Relaxed structures from a DFT study of Cu at the Σ9 (221)[1-10] symmetric tilt grain boundary in fcc Rh

They can include metastable forms and reference structures, such as a clean host or a free molecule. Learned potentials proposed many of the starting structures, and made any amorphous part.

A periodic cell (CuRh151), relaxed in r2SCAN with the first 24 atoms held:
152
Lattice="5.3749 8.0623 0 -5.3749 8.0623 0 0 0 24.6096" pbc="T T T"
Rh 0.672 2.05 0.546
Rh -2.016 10.112 0.546
Rh 0.672 10.112 0.546
Rh 3.359 10.112 0.546
Rh -0.672 4.211 1.101
Rh 2.016 4.21 1.101
Rh -0.672 12.273 1.101
Rh 2.016 12.273 1.101
Rh -2.016 6.545 1.684
Rh 0.672 6.545 1.684
Rh 3.359 6.545 1.684
Rh 0.672 14.607 1.684
Rh -0.672 2.514 22.925
Rh -3.359 10.576 22.925
Rh -0.672 10.576 22.925
Rh 2.016 10.576 22.925
Rh -4.703 8.241 23.508
Rh -2.016 8.241 23.508
Rh 0.672 8.241 23.508
Rh 3.359 8.241 23.508
Rh -3.359 6.081 24.064
Rh -0.672 6.081 24.064
Rh 2.016 6.081 24.064
Rh -0.672 14.143 24.064
Rh -3.36 8.73 2.367
Rh -0.673 8.731 2.367
Rh 2.015 8.729 2.365
Rh 4.701 8.729 2.365
Rh 0.672 2.919 3.014
Rh -2.016 10.981 3.023
Rh 0.671 10.981 3.013
Rh 3.359 10.982 3.011
Rh -3.36 5.166 3.609
Rh -0.672 5.165 3.609
Rh 2.015 5.167 3.609
Rh -0.672 13.229 3.608
Rh -4.704 7.389 4.245
Rh -2.017 7.388 4.247
Rh 0.67 7.389 4.245
Rh 3.358 7.389 4.251
Rh -0.674 1.568 4.903
Rh -3.362 9.626 4.91
Rh -0.671 9.626 4.91
Rh 2.015 9.63 4.903
Rh -2.015 3.826 5.519
Rh 0.672 3.827 5.521
Rh -2.015 11.891 5.52
Rh 0.673 11.89 5.521
Rh -3.36 6.048 6.154
Rh -0.672 6.047 6.154
Rh 2.016 6.049 6.156
Rh -0.673 14.111 6.155
Rh -4.702 8.27 6.784
Rh -2.017 8.268 6.79
Rh 0.669 8.271 6.784
Rh 3.358 8.267 6.787
Rh -0.671 2.464 7.402
Rh -3.358 10.53 7.406
Rh -0.673 10.53 7.406
Rh 2.015 10.527 7.402
Rh -2.015 4.706 8.058
Rh 0.678 4.708 8.064
Rh -2.016 12.772 8.054
Rh 0.666 12.771 8.063
Rh -3.361 6.927 8.699
Rh -0.67 6.926 8.698
Rh 2.014 6.929 8.703
Rh -0.671 14.991 8.702
Rh 0.673 1.113 9.294
Rh -2.016 9.18 9.295
Rh 0.67 9.175 9.294
Rh 3.359 9.165 9.288
Rh -0.672 3.361 9.936
Rh 2.016 3.374 9.94
Rh -0.674 11.436 9.94
Rh 2.014 11.423 9.936
Rh -2.016 5.54 10.628
Rh 0.669 5.537 10.624
Cu 3.358 5.555 10.611
Rh 0.673 13.6 10.624
Rh -3.36 7.889 11.202
Rh -0.671 7.888 11.202
Rh 2.019 7.882 11.201
Rh 4.698 7.88 11.2
Rh 0.661 1.972 11.763
Rh 0.678 10.036 11.763
Rh 3.357 10.045 11.76
Rh -2.017 10.057 11.756
Rh -3.365 6.025 12.849
Rh -0.673 6.026 12.85
Rh 2.02 6.027 12.838
Rh -0.682 14.089 12.838
Rh -2.018 3.864 13.397
Rh 0.676 3.869 13.381
Rh -2.018 11.925 13.411
Rh 0.665 11.932 13.382
Rh -0.676 1.528 13.99
Rh -3.362 9.588 13.986
Rh -0.678 9.589 13.986
Rh 2.012 9.589 13.989
Rh -4.706 7.402 14.668
Rh -2.018 7.401 14.667
Rh 0.67 7.401 14.667
Rh 3.357 7.4 14.658
Rh -3.362 5.148 15.312
Rh -0.672 5.148 15.311
Rh 2.015 5.15 15.312
Rh -0.674 13.212 15.312
Rh 0.671 2.905 15.909
Rh -2.018 10.964 15.918
Rh 0.669 10.967 15.91
Rh 3.357 10.966 15.912
Rh -3.363 8.737 16.542
Rh -0.67 8.738 16.542
Rh 2.015 8.741 16.547
Rh 4.701 8.741 16.547
Rh -2.017 6.498 17.206
Rh 0.672 6.499 17.206
Rh 3.358 6.5 17.203
Rh 0.67 14.562 17.207
Rh -0.674 4.238 17.819
Rh 2.013 4.239 17.822
Rh -0.675 12.301 17.822
Rh 2.012 12.301 17.82
Rh 0.67 2.019 18.453
Rh -2.018 10.082 18.453
Rh 0.67 10.082 18.454
Rh 3.358 10.082 18.455
Rh -3.359 7.863 19.088
Rh -0.673 7.863 19.088
Rh 2.015 7.863 19.088
Rh 4.703 7.863 19.088
Rh -2.018 5.602 19.702
Rh 0.67 5.602 19.703
Rh 3.357 5.602 19.702
Rh 0.67 13.665 19.703
Rh -0.674 3.362 20.363
Rh 2.012 3.362 20.363
Rh -0.674 11.424 20.363
Rh 2.013 11.424 20.363
Rh 0.67 1.138 20.996
Rh -2.017 9.199 20.996
Rh 0.67 9.2 20.996
Rh 3.358 9.199 20.996
Rh -3.361 6.952 21.595
Rh -0.674 6.952 21.595
Rh 2.014 6.952 21.595
Rh -0.673 15.014 21.595
Rh -2.017 4.701 22.243
Rh 0.67 4.701 22.243
Rh -2.017 12.764 22.244
Rh 0.67 12.763 22.243

A slab (CuRh151, net moment 6 μB), relaxed in r2SCAN with the first 24 atoms held:
152
Lattice="5.3749 8.0623 0 -5.3749 8.0623 0 0 0 36.47" pbc="T T F"
Rh -0.674 2.498 16.539
Rh -3.361 10.56 16.539
Rh -0.673 10.56 16.539
Rh 2.014 10.56 16.539
Rh -4.705 8.234 17.149
Rh -2.017 8.234 17.149
Rh 0.67 8.234 17.149
Rh 3.358 8.234 17.149
Rh -3.361 6.07 17.683
Rh -0.674 6.07 17.683
Rh 2.014 6.069 17.683
Rh -0.673 14.132 17.683
Rh 0.67 2.067 18.78
Rh -2.017 10.13 18.78
Rh 0.67 10.13 18.78
Rh 3.358 10.13 18.78
Rh -0.674 4.225 19.342
Rh 2.014 4.225 19.342
Rh -0.673 12.287 19.342
Rh 2.014 12.287 19.342
Rh -2.017 6.571 19.915
Rh 0.67 6.571 19.915
Rh 3.358 6.571 19.915
Rh 0.67 14.633 19.915
Rh -3.365 5.971 6.501
Rh -0.677 5.971 6.501
Rh 2.01 5.971 6.501
Rh -0.677 14.034 6.501
Rh -2.021 3.79 7.076
Rh 0.666 3.79 7.076
Rh -2.021 11.852 7.076
Rh 0.666 11.852 7.076
Rh -0.677 1.584 7.682
Rh -3.365 9.647 7.682
Rh -0.677 9.647 7.682
Rh 2.01 9.647 7.682
Rh -4.706 7.411 8.237
Rh -2.019 7.411 8.237
Rh 0.669 7.412 8.237
Rh 3.356 7.411 8.237
Rh -3.36 5.15 8.934
Rh -0.673 5.15 8.934
Rh 2.014 5.15 8.934
Rh -0.673 13.212 8.934
Rh 0.671 2.882 9.569
Rh -2.016 10.944 9.569
Rh 0.671 10.944 9.569
Rh 3.359 10.944 9.569
Rh -3.36 8.699 10.166
Rh -0.673 8.699 10.166
Rh 2.015 8.699 10.166
Rh 4.702 8.699 10.166
Rh -2.017 6.474 10.823
Rh 0.67 6.474 10.823
Rh 3.357 6.474 10.823
Rh 0.67 14.536 10.823
Rh -0.675 4.231 11.431
Rh 2.013 4.231 11.431
Rh -0.675 12.294 11.431
Rh 2.013 12.294 11.431
Rh 0.669 2.007 12.082
Rh -2.018 10.069 12.081
Rh 0.669 10.069 12.082
Rh 3.357 10.069 12.082
Rh -3.361 7.854 12.704
Rh -0.674 7.854 12.704
Rh 2.014 7.854 12.704
Rh 4.701 7.854 12.704
Rh -2.018 5.595 13.331
Rh 0.67 5.595 13.331
Rh 3.357 5.595 13.331
Rh 0.67 13.658 13.331
Rh -0.675 3.347 13.989
Rh 2.012 3.348 13.989
Rh -0.675 11.41 13.989
Rh 2.012 11.41 13.989
Rh 0.669 1.122 14.62
Rh -2.018 9.184 14.62
Rh 0.669 9.184 14.62
Rh 3.356 9.184 14.62
Rh -3.363 6.948 15.224
Rh -0.675 6.948 15.224
Rh 2.012 6.948 15.224
Rh -0.675 15.01 15.224
Rh -2.019 4.691 15.861
Rh 0.669 4.691 15.862
Rh -2.019 12.753 15.862
Rh 0.669 12.753 15.861
Rh -3.362 8.754 20.608
Rh -0.675 8.754 20.609
Rh 2.012 8.753 20.607
Rh 4.7 8.753 20.607
Rh 0.668 2.944 21.25
Rh -2.019 11.007 21.251
Rh 0.669 11.006 21.25
Rh 3.356 11.006 21.251
Rh -3.36 5.19 21.847
Rh -0.676 5.191 21.848
Rh 2.014 5.187 21.847
Rh -0.675 13.25 21.847
Rh -4.707 7.409 22.478
Rh -2.019 7.414 22.494
Rh 0.669 7.409 22.478
Rh 3.356 7.41 22.477
Rh -0.674 1.591 23.14
Rh -3.363 9.657 23.14
Rh -0.673 9.657 23.14
Rh 2.014 9.653 23.14
Rh -2.017 3.853 23.764
Rh 0.669 3.853 23.76
Rh -2.017 11.914 23.768
Rh 0.671 11.916 23.759
Rh -3.366 6.063 24.395
Rh -0.67 6.064 24.394
Rh 2.013 6.069 24.384
Rh -0.676 14.131 24.384
Rh -4.706 8.291 25.039
Rh -2.018 8.289 25.03
Rh 0.668 8.292 25.039
Rh 3.356 8.291 25.038
Rh -0.673 2.473 25.645
Rh -3.36 10.536 25.648
Rh -0.674 10.536 25.648
Rh 2.014 10.536 25.645
Rh -2.016 4.699 26.31
Rh 0.67 4.698 26.297
Rh -2.017 12.762 26.304
Rh 0.672 12.76 26.297
Rh -3.358 6.945 26.906
Rh -0.674 6.945 26.906
Rh 2.014 6.94 26.898
Rh -0.672 15.002 26.898
Rh 0.674 1.151 27.537
Rh -2.017 9.21 27.524
Rh 0.667 9.215 27.537
Rh 3.358 9.209 27.529
Rh -0.668 3.412 28.228
Rh 2.013 3.41 28.229
Rh -0.676 11.472 28.228
Rh 2.007 11.474 28.228
Rh 0.665 5.649 28.79
Rh 3.355 5.638 28.783
Rh -2.02 5.655 28.794
Rh 0.668 13.711 28.79
Rh 2.009 7.848 29.391
Rh 4.697 7.847 29.391
Rh -3.366 7.857 29.387
Rh -0.676 7.858 29.387
Cu -2.021 10.038 29.946
Rh 0.654 1.969 29.962
Rh 0.68 10.033 29.961
Rh 3.354 10.028 29.96

A slab (CuRh151, net moment 6 μB), relaxed in r2SCAN with the first 24 atoms held:
152
Lattice="5.3749 8.0623 0 -5.3749 8.0623 0 0 0 36.47" pbc="T T F"
Rh -0.674 2.498 16.539
Rh -3.361 10.56 16.539
Rh -0.673 10.56 16.539
Rh 2.014 10.56 16.539
Rh -4.705 8.234 17.149
Rh -2.017 8.234 17.149
Rh 0.67 8.234 17.149
Rh 3.358 8.234 17.149
Rh -3.361 6.07 17.683
Rh -0.674 6.07 17.683
Rh 2.014 6.069 17.683
Rh -0.673 14.132 17.683
Rh 0.67 2.067 18.78
Rh -2.017 10.13 18.78
Rh 0.67 10.13 18.78
Rh 3.358 10.13 18.78
Rh -0.674 4.225 19.342
Rh 2.014 4.225 19.342
Rh -0.673 12.287 19.342
Rh 2.014 12.287 19.342
Rh -2.017 6.571 19.915
Rh 0.67 6.571 19.915
Rh 3.358 6.571 19.915
Rh 0.67 14.633 19.915
Rh -3.365 5.971 6.501
Rh -0.677 5.971 6.5
Rh 2.01 5.971 6.5
Rh -0.677 14.033 6.501
Rh -2.021 3.79 7.076
Rh 0.666 3.79 7.076
Rh -2.021 11.852 7.076
Rh 0.666 11.852 7.076
Rh -0.677 1.584 7.682
Rh -3.365 9.647 7.682
Rh -0.677 9.646 7.682
Rh 2.01 9.646 7.682
Rh -4.706 7.411 8.237
Rh -2.019 7.411 8.237
Rh 0.669 7.411 8.237
Rh 3.356 7.411 8.237
Rh -3.36 5.15 8.934
Rh -0.673 5.15 8.934
Rh 2.014 5.15 8.934
Rh -0.673 13.212 8.934
Rh 0.671 2.881 9.569
Rh -2.016 10.944 9.569
Rh 0.671 10.944 9.569
Rh 3.359 10.944 9.569
Rh -3.36 8.699 10.166
Rh -0.673 8.699 10.166
Rh 2.015 8.699 10.166
Rh 4.702 8.699 10.166
Rh -2.017 6.474 10.823
Rh 0.67 6.474 10.823
Rh 3.357 6.474 10.823
Rh 0.67 14.536 10.823
Rh -0.675 4.231 11.431
Rh 2.013 4.231 11.431
Rh -0.675 12.293 11.431
Rh 2.012 12.293 11.431
Rh 0.669 2.007 12.081
Rh -2.018 10.069 12.081
Rh 0.669 10.069 12.081
Rh 3.357 10.069 12.081
Rh -3.361 7.854 12.704
Rh -0.673 7.854 12.704
Rh 2.014 7.854 12.704
Rh 4.701 7.854 12.704
Rh -2.018 5.595 13.331
Rh 0.67 5.595 13.331
Rh 3.357 5.595 13.331
Rh 0.67 13.658 13.331
Rh -0.675 3.347 13.989
Rh 2.012 3.347 13.989
Rh -0.675 11.41 13.989
Rh 2.012 11.41 13.989
Rh 0.669 1.122 14.62
Rh -2.018 9.184 14.62
Rh 0.669 9.184 14.62
Rh 3.356 9.184 14.62
Rh -3.363 6.948 15.224
Rh -0.675 6.948 15.224
Rh 2.013 6.948 15.224
Rh -0.675 15.01 15.224
Rh -2.019 4.691 15.861
Rh 0.669 4.691 15.861
Rh -2.019 12.753 15.861
Rh 0.669 12.753 15.861
Rh -3.362 8.754 20.607
Rh -0.675 8.753 20.608
Rh 2.012 8.754 20.607
Rh 4.7 8.753 20.607
Rh 0.668 2.943 21.249
Rh 3.357 11.005 21.25
Rh -2.019 11.006 21.252
Rh 0.669 11.006 21.252
Rh -3.362 5.186 21.847
Rh -0.674 5.187 21.847
Rh 2.013 5.186 21.847
Rh -0.675 13.247 21.857
Rh -4.706 7.408 22.476
Rh -2.019 7.409 22.478
Rh 0.669 7.409 22.478
Rh 3.356 7.408 22.476
Rh -0.674 1.589 23.141
Rh -3.361 9.652 23.137
Rh -0.674 9.653 23.14
Rh 2.013 9.652 23.138
Rh -2.016 3.854 23.762
Rh 0.669 3.853 23.762
Rh -2.022 11.909 23.774
Rh 0.675 11.91 23.773
Rh -3.364 6.069 24.385
Rh -0.674 6.068 24.385
Rh 2.015 6.068 24.386
Rh -0.674 14.128 24.382
Rh -4.705 8.292 25.037
Rh -2.019 8.291 25.039
Rh 0.669 8.291 25.04
Rh 3.356 8.291 25.037
Rh -0.673 2.471 25.64
Rh -3.358 10.537 25.642
Rh 2.011 10.538 25.642
Rh -0.673 10.533 25.653
Rh -2.018 4.698 26.3
Rh 0.673 4.698 26.3
Rh -2.011 12.764 26.306
Rh 0.667 12.765 26.307
Rh -3.367 6.943 26.899
Rh -0.673 6.943 26.898
Rh 2.02 6.942 26.901
Rh -0.673 15.021 26.915
Rh 0.661 1.145 27.533
Rh -2.021 9.213 27.535
Rh 0.676 9.214 27.535
Rh 3.367 9.209 27.533
Rh -0.675 3.397 28.214
Rh 2.014 3.415 28.243
Rh -0.674 11.479 28.239
Rh 2.012 11.478 28.243
Rh -2.021 5.641 28.786
Rh 0.666 5.641 28.785
Rh 3.338 5.645 28.784
Rh 0.68 13.707 28.784
Rh -0.677 7.847 29.392
Cu 4.697 7.799 29.434
Rh -3.362 7.851 29.381
Rh 2.007 7.851 29.381
Rh 0.645 1.937 29.95
Rh 3.378 10 29.95
Rh -2.027 10.028 29.969
Rh 0.675 10.027 29.97

A slab (CuRh151, net moment 9 μB), relaxed in r2SCAN with the first 24 atoms held:
152
Lattice="5.3749 8.0623 0 -5.3749 8.0623 0 0 0 36.47" pbc="T T F"
Rh -0.674 2.498 16.539
Rh -3.361 10.56 16.539
Rh -0.673 10.56 16.539
Rh 2.014 10.56 16.539
Rh -4.705 8.234 17.149
Rh -2.017 8.234 17.149
Rh 0.67 8.234 17.149
Rh 3.358 8.234 17.149
Rh -3.361 6.07 17.683
Rh -0.674 6.07 17.683
Rh 2.014 6.069 17.683
Rh -0.673 14.132 17.683
Rh 0.67 2.067 18.78
Rh -2.017 10.13 18.78
Rh 0.67 10.13 18.78
Rh 3.358 10.13 18.78
Rh -0.674 4.225 19.342
Rh 2.014 4.225 19.342
Rh -0.673 12.287 19.342
Rh 2.014 12.287 19.342
Rh -2.017 6.571 19.915
Rh 0.67 6.571 19.915
Rh 3.358 6.571 19.915
Rh 0.67 14.633 19.915
Rh -3.365 5.971 6.5
Rh -0.677 5.971 6.501
Rh 2.01 5.971 6.501
Rh -0.677 14.033 6.501
Rh -2.021 3.79 7.076
Rh 0.666 3.79 7.076
Rh -2.021 11.852 7.076
Rh 0.666 11.852 7.076
Rh -0.677 1.584 7.682
Rh -3.365 9.647 7.682
Rh -0.677 9.647 7.682
Rh 2.01 9.647 7.682
Rh -4.706 7.411 8.237
Rh -2.019 7.411 8.237
Rh 0.669 7.411 8.237
Rh 3.356 7.411 8.237
Rh -3.361 5.15 8.934
Rh -0.673 5.15 8.934
Rh 2.014 5.15 8.934
Rh -0.673 13.212 8.934
Rh 0.671 2.882 9.569
Rh -2.016 10.944 9.569
Rh 0.671 10.944 9.569
Rh 3.359 10.944 9.569
Rh -3.36 8.699 10.166
Rh -0.673 8.699 10.166
Rh 2.014 8.699 10.166
Rh 4.702 8.699 10.166
Rh -2.017 6.474 10.823
Rh 0.67 6.474 10.823
Rh 3.357 6.474 10.822
Rh 0.67 14.536 10.823
Rh -0.675 4.231 11.431
Rh 2.013 4.231 11.431
Rh -0.675 12.294 11.431
Rh 2.012 12.294 11.431
Rh 0.669 2.007 12.081
Rh -2.018 10.069 12.081
Rh 0.669 10.069 12.081
Rh 3.357 10.069 12.081
Rh -3.361 7.854 12.704
Rh -0.674 7.854 12.704
Rh 2.014 7.854 12.704
Rh 4.701 7.854 12.704
Rh -2.018 5.595 13.331
Rh 0.67 5.595 13.331
Rh 3.357 5.595 13.331
Rh 0.67 13.658 13.331
Rh -0.675 3.347 13.989
Rh 2.012 3.347 13.989
Rh -0.675 11.41 13.989
Rh 2.012 11.41 13.989
Rh 0.669 1.122 14.62
Rh -2.019 9.185 14.62
Rh 0.669 9.184 14.62
Rh 3.356 9.184 14.62
Rh -3.362 6.948 15.224
Rh -0.675 6.948 15.224
Rh 2.012 6.948 15.224
Rh -0.675 15.01 15.224
Rh -2.019 4.691 15.861
Rh 0.668 4.691 15.861
Rh -2.019 12.753 15.861
Rh 0.669 12.753 15.861
Rh -3.362 8.755 20.608
Rh -0.675 8.755 20.609
Rh 2.014 8.753 20.606
Rh 4.699 8.753 20.607
Rh 3.356 11.007 21.249
Rh 0.669 2.942 21.25
Rh -2.019 11.005 21.262
Rh 0.668 11.004 21.251
Rh -3.363 5.187 21.847
Rh -0.674 5.187 21.847
Rh 2.012 5.187 21.845
Rh -0.674 13.25 21.845
Rh -4.707 7.408 22.476
Rh -2.019 7.407 22.478
Rh 0.669 7.408 22.476
Rh 3.356 7.408 22.482
Rh -0.676 1.592 23.138
Rh -3.365 9.647 23.148
Rh -0.67 9.647 23.148
Rh 2.015 9.655 23.139
Rh -2.017 3.854 23.763
Rh 0.671 3.854 23.764
Rh -2.017 11.912 23.76
Rh 0.67 11.917 23.764
Rh -3.362 6.07 24.387
Rh -0.674 6.069 24.387
Rh 2.014 6.068 24.389
Rh -0.675 14.13 24.389
Rh -4.704 8.292 25.033
Rh -2.018 8.291 25.043
Rh 0.667 8.293 25.032
Rh 3.356 8.29 25.038
Rh -0.673 2.474 25.643
Rh -3.357 10.539 25.648
Rh -0.676 10.54 25.648
Rh 2.013 10.537 25.643
Rh -2.017 4.7 26.299
Rh 0.676 4.702 26.303
Rh -2.018 12.774 26.301
Rh 0.665 12.766 26.303
Rh -3.365 6.945 26.903
Rh -0.667 6.945 26.902
Rh 2.022 6.939 26.909
Rh -0.682 15.001 26.909
Rh 0.672 1.151 27.532
Rh -2.016 9.213 27.534
Rh 0.669 9.213 27.532
Rh 3.358 9.205 27.532
Rh -0.673 3.407 28.229
Rh 2.014 3.425 28.23
Rh -0.678 11.488 28.233
Rh 2.01 11.469 28.229
Rh -2.02 5.644 28.789
Rh 0.654 5.638 28.78
Cu 3.354 5.617 28.84
Rh 0.679 13.702 28.781
Rh 2.013 7.85 29.388
Rh 4.695 7.849 29.388
Rh -3.369 7.853 29.394
Rh -0.672 7.853 29.394
Rh 0.663 1.961 29.972
Rh -2.021 10.044 29.959
Rh 0.67 10.025 29.972
Rh 3.354 10.027 29.97

A slab (CuRh151, net moment 4.7 μB), relaxed in r2SCAN with the first 24 atoms held:
152
Lattice="5.3749 8.0623 0 -5.3749 8.0623 0 0 0 36.47" pbc="T T F"
Rh -0.674 2.498 16.539
Rh -3.361 10.56 16.539
Rh -0.673 10.56 16.539
Rh 2.014 10.56 16.539
Rh -4.705 8.234 17.149
Rh -2.017 8.234 17.149
Rh 0.67 8.234 17.149
Rh 3.358 8.234 17.149
Rh -3.361 6.07 17.683
Rh -0.674 6.07 17.683
Rh 2.014 6.069 17.683
Rh -0.673 14.132 17.683
Rh 0.67 2.067 18.78
Rh -2.017 10.13 18.78
Rh 0.67 10.13 18.78
Rh 3.358 10.13 18.78
Rh -0.674 4.225 19.342
Rh 2.014 4.225 19.342
Rh -0.673 12.287 19.342
Rh 2.014 12.287 19.342
Rh -2.017 6.571 19.915
Rh 0.67 6.571 19.915
Rh 3.358 6.571 19.915
Rh 0.67 14.633 19.915
Rh -3.365 5.971 6.501
Rh -0.677 5.971 6.501
Rh 2.01 5.971 6.501
Rh -0.677 14.034 6.501
Rh -2.021 3.79 7.076
Rh 0.666 3.79 7.076
Rh -2.021 11.853 7.076
Rh 0.666 11.852 7.076
Rh -0.677 1.584 7.682
Rh -3.365 9.647 7.682
Rh -0.677 9.647 7.682
Rh 2.01 9.647 7.682
Rh -4.706 7.411 8.237
Rh -2.019 7.412 8.237
Rh 0.669 7.412 8.237
Rh 3.356 7.411 8.237
Rh -3.36 5.15 8.934
Rh -0.673 5.15 8.934
Rh 2.014 5.15 8.934
Rh -0.673 13.212 8.934
Rh 0.671 2.882 9.569
Rh -2.016 10.944 9.569
Rh 0.671 10.944 9.569
Rh 3.359 10.944 9.569
Rh -3.36 8.699 10.166
Rh -0.673 8.699 10.166
Rh 2.015 8.699 10.166
Rh 4.702 8.699 10.166
Rh -2.017 6.474 10.823
Rh 0.67 6.474 10.822
Rh 3.357 6.474 10.823
Rh 0.67 14.536 10.822
Rh -0.675 4.232 11.431
Rh 2.013 4.231 11.431
Rh -0.675 12.294 11.431
Rh 2.013 12.294 11.431
Rh 0.669 2.007 12.082
Rh -2.018 10.069 12.082
Rh 0.669 10.069 12.081
Rh 3.357 10.069 12.081
Rh -3.361 7.854 12.704
Rh -0.674 7.854 12.704
Rh 2.014 7.854 12.704
Rh 4.701 7.854 12.704
Rh -2.018 5.595 13.331
Rh 0.67 5.595 13.331
Rh 3.357 5.595 13.331
Rh 0.67 13.658 13.331
Rh -0.675 3.347 13.989
Rh 2.012 3.348 13.989
Rh -0.675 11.41 13.989
Rh 2.012 11.41 13.989
Rh 0.669 1.122 14.62
Rh -2.018 9.185 14.62
Rh 0.669 9.184 14.62
Rh 3.356 9.184 14.62
Rh -3.362 6.948 15.224
Rh -0.675 6.948 15.224
Rh 2.012 6.948 15.224
Rh -0.675 15.01 15.224
Rh -2.019 4.691 15.861
Rh 0.669 4.691 15.861
Rh -2.019 12.753 15.861
Rh 0.669 12.753 15.861
Rh -3.363 8.753 20.607
Rh -0.675 8.754 20.606
Rh 2.012 8.754 20.607
Rh 4.7 8.753 20.607
Rh 0.669 2.942 21.248
Rh 0.668 11.005 21.249
Rh 3.356 11.004 21.249
Rh -2.019 11.006 21.253
Rh -3.365 5.184 21.849
Rh -0.671 5.184 21.848
Rh 2.014 5.189 21.845
Rh -0.676 13.252 21.845
Rh -4.707 7.411 22.479
Rh -2.019 7.41 22.483
Rh 0.669 7.412 22.478
Rh 3.356 7.41 22.478
Rh -0.674 1.592 23.14
Rh -3.36 9.657 23.142
Rh -0.675 9.658 23.143
Rh 2.013 9.655 23.14
Rh -2.017 3.859 23.76
Rh 0.67 3.855 23.762
Rh -2.018 11.916 23.764
Rh 0.671 11.917 23.762
Rh -3.363 6.069 24.385
Rh -0.674 6.069 24.385
Rh 2.013 6.071 24.387
Rh -0.675 14.133 24.388
Rh -4.698 8.296 25.041
Rh -2.019 8.289 25.026
Rh 0.66 8.296 25.042
Rh 3.356 8.291 25.04
Rh -0.675 2.473 25.644
Rh -3.367 10.546 25.647
Rh -0.668 10.546 25.646
Rh 2.016 10.536 25.644
Rh -2.017 4.7 26.296
Rh 0.671 4.699 26.3
Rh -2.017 12.752 26.303
Rh 0.67 12.762 26.3
Rh -0.679 6.949 26.899
Rh 2.012 6.939 26.902
Rh -3.355 6.95 26.899
Rh -0.67 15.001 26.903
Rh 0.672 1.149 27.532
Cu -2.016 9.215 27.474
Rh 0.671 9.212 27.532
Rh 3.358 9.212 27.53
Rh -0.678 3.417 28.223
Rh 2.018 3.395 28.234
Rh -0.679 11.456 28.231
Rh 2.016 11.48 28.224
Rh 0.667 5.642 28.786
Rh 3.354 5.649 28.787
Rh -2.02 5.656 28.777
Rh 0.667 13.705 28.785
Rh 4.699 7.849 29.39
Rh -3.353 7.873 29.351
Rh -0.686 7.873 29.35
Rh 2.01 7.85 29.39
Rh -2.019 10.034 29.923
Rh 0.663 1.965 29.954
Rh 0.673 10.028 29.955
Rh 3.356 10.034 29.963
